Relaxed structures: CH on Mo0.75W0.25Se2

In the stack, the two sheets are strained by up to about 3% to share a cell.

The stack (C38H38Mo9Se24W3), relaxed in r2SCAN+rVV10:
112
Lattice="11.2358 0 0 -5.6179 9.7305 0 0 0 22.8582" pbc="T T F"
Se 1.872 0.001 6.977
Se 7.49 -0.001 6.977
Se -0.935 1.622 6.977
Se 4.682 1.622 6.976
Se 1.872 3.243 6.977
Se 7.49 3.244 6.977
Se -0.936 4.865 6.976
Se 4.682 4.865 6.977
Se -3.746 6.486 6.977
Se 1.872 6.488 6.977
Se -0.935 8.109 6.977
Se 4.682 8.109 6.976
Mo 5.616 0.004 8.662
Mo 2.814 1.622 8.662
W 8.426 1.622 8.661
Mo -0.003 3.248 8.662
Mo 5.616 3.24 8.662
Mo -2.804 4.865 8.662
W 2.809 4.866 8.661
Mo -0.002 6.483 8.662
Mo 5.616 6.491 8.662
W -2.809 8.108 8.661
Mo 2.813 8.109 8.662
Mo 5.615 9.726 8.662
Se 1.873 0.001 10.345
Se 7.49 -0.001 10.348
Se -0.937 1.622 10.347
Se 4.682 1.623 10.349
Se 1.872 3.244 10.347
Se 7.49 3.244 10.348
Se -0.936 4.865 10.349
Se 4.682 4.865 10.348
Se -3.745 6.485 10.347
Se 1.872 6.488 10.348
Se -0.934 8.109 10.347
Se 4.681 8.108 10.348
H 1.788 -0.001 13.192
H 8.59 0.512 13.188
H 4.153 1.023 13.189
H -0.28 1.535 13.19
H 6.519 2.047 13.187
H 2.084 2.559 13.19
H 8.885 3.072 13.187
H 4.449 3.584 13.187
H 0.015 4.096 13.188
H 6.815 4.609 13.187
H 2.38 5.12 13.187
H -2.056 5.633 13.188
H 4.745 6.146 13.188
H 0.31 6.657 13.187
H -4.126 7.17 13.19
H 2.676 7.682 13.187
H -1.761 8.194 13.189
H 5.041 8.706 13.19
H 0.605 9.217 13.187
C 1.788 -0.001 14.297
C 8.589 0.512 14.295
C 4.153 1.023 14.296
C -0.28 1.535 14.296
C 6.519 2.048 14.294
C 2.084 2.559 14.296
C 8.885 3.072 14.294
C 4.449 3.584 14.294
C 0.015 4.096 14.295
C 6.815 4.609 14.294
C 2.38 5.12 14.294
C -2.056 5.633 14.294
C 4.745 6.145 14.294
C 0.31 6.657 14.294
C -4.126 7.17 14.296
C 2.676 7.681 14.294
C -1.761 8.194 14.296
C 5.041 8.706 14.296
C 0.605 9.218 14.294
C 7.111 0.682 14.749
C 5.04 2.218 14.75
C 7.406 3.243 14.749
C 2.971 3.754 14.75
C -1.464 4.267 14.75
C 5.336 4.779 14.749
C 0.901 5.291 14.75
C 7.702 5.804 14.75
C 3.267 6.316 14.75
C -1.169 6.828 14.75
C 1.197 7.852 14.749
C 0.31 0.17 14.752
C 2.675 1.194 14.751
C 9.477 1.706 14.75
C 0.606 2.73 14.751
C 5.632 7.34 14.75
C -3.238 8.364 14.751
C 3.563 8.877 14.75
C -0.873 9.388 14.75
H 0.31 0.17 15.858
H 7.111 0.682 15.856
H 2.676 1.194 15.857
H 9.476 1.706 15.856
H 5.041 2.219 15.856
H 0.606 2.731 15.857
H 7.406 3.243 15.856
H 2.971 3.755 15.856
H -1.464 4.267 15.856
H 5.337 4.779 15.856
H 0.901 5.291 15.856
H 7.702 5.803 15.856
H 3.267 6.316 15.856
H -1.168 6.828 15.856
H 5.632 7.34 15.857
H 1.197 7.852 15.856
H -3.238 8.364 15.857
H 3.562 8.876 15.857
H -0.873 9.388 15.857
